Relaxed surfaces of Ra3LaO4 (C2/m)

Miller indices refer to the conventional cell with roughly a = 13.0 Å, b = 3.8 Å, c = 6.8 Å, beta = 100.8°. A slab's termination, or an adsorbate's site, needn't be the most stable one. Unless it was free, the lattice is the bulk crystal's, which may come from another functional.

A (100) slab (2 La, 8 O and 6 Ra atoms), relaxed in PBEsol:
16
Lattice="3.8423 0 0 0 6.7994 0 0 0 28.6497" pbc="T T F"
Ra 0 4.091 8.11
O 1.921 5.033 9.581
O 0 2.627 10.142
Ra 0 0.081 10.798
La 1.921 3.409 11.328
O 1.921 1.232 12.503
O 0 4.479 12.649
Ra 1.921 5.778 14.255
Ra 0 2.238 14.395
O 1.921 3.537 16.001
O 0 6.784 16.147
La 0 4.607 17.322
Ra 1.921 1.136 17.852
O 1.921 5.389 18.508
O 0 2.984 19.068
Ra 1.921 3.925 20.539

A (31-1) slab (4 La, 16 O and 12 Ra atoms), relaxed in PBEsol:
32
Lattice="7.8099 0 0 3.895 7.755 0 0 0 24.6448" pbc="T T F"
Ra 3.935 0.212 7.923
Ra 7.921 3.955 8.013
Ra 3.937 7.683 8.049
O 5.663 2.152 8.344
O 10.12 5.618 8.323
O 2.367 2.243 8.399
La 4.028 3.949 8.351
O 5.784 5.776 8.537
O 4.164 4.072 10.667
O 7.656 4.099 10.713
O 4.181 7.64 10.717
Ra 5.926 1.969 10.945
La 5.95 5.876 10.89
Ra 9.787 5.887 10.946
Ra 1.993 1.954 10.985
O 7.641 7.629 11.147
O 6.068 5.975 13.498
Ra 3.888 3.88 13.7
Ra 7.821 3.895 13.66
Ra 3.922 7.717 13.699
La 7.759 7.728 13.755
O 2.159 1.75 13.932
O 9.528 5.964 13.928
O 5.65 1.777 13.977
O 4.031 0.073 16.108
O 7.448 3.606 16.246
O 7.505 0.231 16.322
La 5.786 1.9 16.293
O 4.152 3.697 16.301
Ra 1.893 1.894 16.632
Ra 9.773 5.921 16.596
Ra 5.88 5.636 16.722

A (001) slab (4 La, 16 O and 12 Ra atoms), relaxed in PBEsol with the first 10 atoms held:
32
Lattice="6.7665 0 0 2.1818 7.3683 0 0 0 29.2773" pbc="T T F"
Ra 3.28 3.036 12.949
Ra 4.371 6.72 12.949
O 0.968 1.717 13.52
O 2.059 5.401 13.52
Ra 5.544 0.362 14.639
Ra 6.634 4.046 14.639
O 4.443 2.691 15.757
O 5.534 6.376 15.757
Ra 2.132 1.372 16.328
Ra 3.222 5.057 16.328
Ra 6.039 0.207 7.706
O 5.473 2.157 9.239
Ra 4.741 4.646 9.234
O 6.708 6.28 9.274
Ra 3.059 1.135 9.632
O 2.97 7.167 10.677
O 1.875 3.415 10.819
La 7.839 5.69 11.224
La 6.63 2.029 11.284
O 5.732 4.327 11.796
O 4.682 0.634 12.076
O 7.496 3.774 17.201
O 6.446 0.081 17.481
La 5.548 2.38 17.993
La 6.521 6.087 18.053
O 3.537 0.993 18.458
O 4.623 4.61 18.6
Ra 2.353 3.273 19.645
O 6.705 2.252 20.038
O 7.652 5.496 20.004
Ra 2.853 7.13 20.043
Ra 6.139 4.201 21.572

A (11-1) slab (4 La, 16 O and 12 Ra atoms), relaxed in PBEsol:
32
Lattice="6.7665 0 0 -2.3138 7.4593 0 0 0 29.0992" pbc="T T F"
Ra 0.898 4.306 7.165
O -0.489 5.556 8.888
O 0.407 2.565 8.964
Ra 4.288 7.374 9.057
La 5.283 3.636 9.779
O 4.513 1.443 10.524
O 3.49 5.061 10.801
Ra 1.019 6.379 10.871
Ra 2.108 2.629 11.043
O -0.414 4.109 11.877
O 1.172 0.08 12.188
Ra 5.639 1.583 12.9
La 4.462 5.408 12.878
O 3.431 3.25 13.596
O 2.524 6.591 13.917
Ra 1.17 4.356 14.547
Ra 2.324 0.567 14.552
O -1.344 5.791 15.182
O 0.063 1.673 15.503
Ra 4.621 3.34 16.199
La 3.484 6.974 16.222
O 2.322 4.843 16.911
O 3.908 0.813 17.222
Ra 1.386 2.293 18.056
Ra 0.161 6.002 18.228
O 4.456 7.32 18.299
O -1.019 3.479 18.575
La 4.977 1.287 19.321
Ra 3.659 5.007 20.043
O 3.087 2.358 20.136
O 1.669 6.826 20.211
Ra 2.596 0.616 21.934

A (20-1) slab (6 La, 24 O and 18 Ra atoms), relaxed in PBEsol with the first 18 atoms held:
48
Lattice="7.6846 0 0 1.9211 8.4721 0 0 0 31.2638" pbc="T T F"
Ra 3.842 4.48 13.075
Ra 7.685 4.48 13.075
O 3.842 7.108 14.054
O 7.685 7.108 14.054
Ra 1.921 1.346 14.345
Ra 5.763 1.346 14.345
O 1.921 4.306 15.116
O 5.763 4.306 15.116
La 1.921 6.72 15.632
La 5.763 6.72 15.632
O 3.842 0.662 16.148
O 7.685 0.662 16.148
Ra 3.842 3.623 16.919
Ra 7.685 3.623 16.919
O 3.842 6.333 17.21
O 7.685 6.333 17.21
Ra 1.921 0.488 18.189
Ra 5.763 0.488 18.189
Ra 7.672 0.298 8.074
Ra 7.682 5.107 9.031
Ra 3.839 5.223 9.085
O 7.68 2.57 9.195
O 3.849 2.798 9.417
O 3.623 8.343 10.025
O 7.895 8.372 10.036
La 1.953 2.223 10.572
La 5.732 2.23 10.583
O 1.864 4.764 10.868
O 5.814 4.817 10.888
Ra 5.771 7.609 11.541
Ra 1.915 7.565 11.84
O 3.837 1.783 12.235
O 7.695 1.86 12.263
O 1.91 3.109 19.001
O 5.769 3.186 19.028
Ra 1.927 5.875 19.424
Ra 5.756 5.831 19.723
O 0.057 0.204 20.396
O 3.792 0.151 20.376
La 3.874 2.739 20.681
La 7.652 2.746 20.692
O 3.632 5.068 21.228
O 7.903 5.098 21.239
O 5.757 2.171 21.847
O 1.925 2.398 22.069
Ra 7.688 8.218 22.179
Ra 3.845 8.333 22.233
Ra 1.934 4.67 23.19

A (51-2) slab (12 La, 48 O and 36 Ra atoms), relaxed in PBEsol with the first 34 atoms held:
96
Lattice="10.2608 0 0 -4.5208 16.7759 0 0 0 27.5266" pbc="T T F"
Ra 5.755 3.311 11.829
Ra 3.495 11.699 11.829
Ra 2.791 7.904 12.307
Ra 0.531 16.292 12.307
O 4.12 5.524 12.367
O 1.859 13.912 12.367
O 3.375 2.054 12.63
O 1.114 10.442 12.63
La 2.064 4.139 12.796
La -0.197 12.527 12.796
O 0.752 6.224 12.962
O -1.508 14.611 12.962
O 0.007 2.753 13.225
O -2.253 11.141 13.225
Ra 1.336 0.374 13.285
Ra -0.925 8.762 13.285
Ra 8.633 4.966 13.763
Ra 6.372 13.354 13.763
Ra 7.929 1.171 14.242
Ra 5.669 9.559 14.242
O 6.997 7.18 14.302
O 4.737 15.568 14.302
O 6.252 3.709 14.564
O 3.992 12.097 14.564
La 4.941 5.794 14.731
La 2.681 14.182 14.731
O 3.63 7.879 14.897
O 1.369 16.267 14.897
Ra 4.213 2.029 15.219
O 2.885 4.409 15.159
Ra 1.953 10.417 15.219
O 0.625 12.796 15.159
Ra 1.25 6.622 15.698
Ra -1.011 15.01 15.698
Ra 9.452 0.224 7.324
Ra 7.145 4.48 8.246
Ra 4.939 12.633 8.273
O 8.378 2.136 8.652
O 6.124 10.554 8.786
O 3.168 15.706 8.768
Ra 3.315 5.387 9.018
Ra 1.189 13.992 8.99
O 5.339 6.827 9.067
La 4.416 9.048 9.094
La 6.412 0.919 9.152
O 5.194 3.021 9.215
O 3.042 11.124 9.252
Ra 0.607 10.059 9.629
Ra 2.734 1.658 9.719
O 2.309 7.829 9.71
O 0.083 16.218 9.693
Ra -0.067 6.291 10.297
Ra -2.336 14.574 10.295
O 1.289 3.903 10.539
O -0.924 12.278 10.493
O 0.507 0.507 10.728
La 7.28 10.815 10.748
La 9.476 2.518 10.783
O 8.12 4.62 10.776
O -1.603 8.785 10.812
O 5.894 12.932 10.895
Ra 4.252 15.508 11.229
O 7.365 1.095 11.305
Ra 6.549 7.017 11.291
O 5.163 9.354 11.292
O 1.9 0.45 16.221
O -0.418 8.967 16.235
Ra -1.804 11.304 16.236
Ra 0.492 2.812 16.298
O -1.15 5.389 16.632
O 6.347 9.536 16.715
La 5.529 15.802 16.744
O 8.758 1.038 16.798
La 7.725 7.506 16.779
O -3.376 13.701 16.751
O 5.668 6.043 17.034
O 3.455 14.417 16.988
Ra 7.081 3.747 17.232
Ra 4.811 12.03 17.23
O 4.661 2.102 17.833
O 2.435 10.492 17.816
Ra 2.01 16.662 17.808
Ra 4.137 8.262 17.898
O 1.703 7.197 18.275
O -0.45 15.3 18.311
La 2.853 0.626 18.374
La 0.328 9.273 18.433
Ra 3.555 4.329 18.537
O -0.594 11.494 18.46
Ra 1.43 12.934 18.509
O -1.38 7.767 18.741
O 1.576 2.615 18.759
O -3.634 16.185 18.874
Ra -0.195 5.688 19.254
Ra -2.401 13.84 19.281
Ra -0.187 1.321 20.203

A (51-2) slab (6 La, 24 O and 18 Ra atoms), relaxed in PBEsol with the first 19 atoms held:
48
Lattice="8.6872 0 0 2.6698 9.9074 0 0 0 27.0484" pbc="T T F"
Ra 6.988 6.418 11.351
Ra 1.782 4.752 11.829
O 4.425 5.415 11.889
O 7.582 3.793 12.151
La 5.228 3.069 12.318
O 2.874 2.346 12.484
O 6.031 0.723 12.747
Ra 8.674 1.387 12.807
Ra 6.138 9.628 13.285
Ra 9.619 7.961 13.763
O 3.575 8.625 13.824
O 6.733 7.002 14.086
La 4.378 6.279 14.252
O 2.024 5.555 14.419
O 5.181 3.933 14.681
Ra 7.824 4.596 14.741
Ra 2.618 2.93 15.219
Ra 6.1 1.263 15.698
O 8.743 1.926 15.758
Ra 6.253 7.961 7.846
O 8.624 8.61 8.315
Ra 4.187 4.53 8.526
La 9.693 6.624 8.605
O 3.377 6.871 8.624
O 7.347 5.79 8.774
Ra 7.836 3.177 9.141
O 1.658 4.235 9.231
Ra 2.582 1.495 9.871
O 5.212 2.274 10.046
La 8.77 9.843 10.243
O 8.395 0.69 10.327
O 6.309 9.029 10.41
O 9.628 7.417 10.82
Ra 3.565 8.119 10.821
O 3.194 0.311 16.247
La 3.503 9.442 16.241
O 9.902 8.698 16.272
O 4.328 7.062 16.534
Ra 6.96 7.793 16.762
O 7.836 5.035 17.345
Ra 1.841 6.247 17.347
O 2.418 3.516 17.826
La 8.732 2.917 17.895
Ra 5.313 4.538 18.021
O 6.468 2.188 18.227
O 0.689 0.643 18.39
Ra 3.157 1.196 18.83
Ra 7.265 0.159 19.722
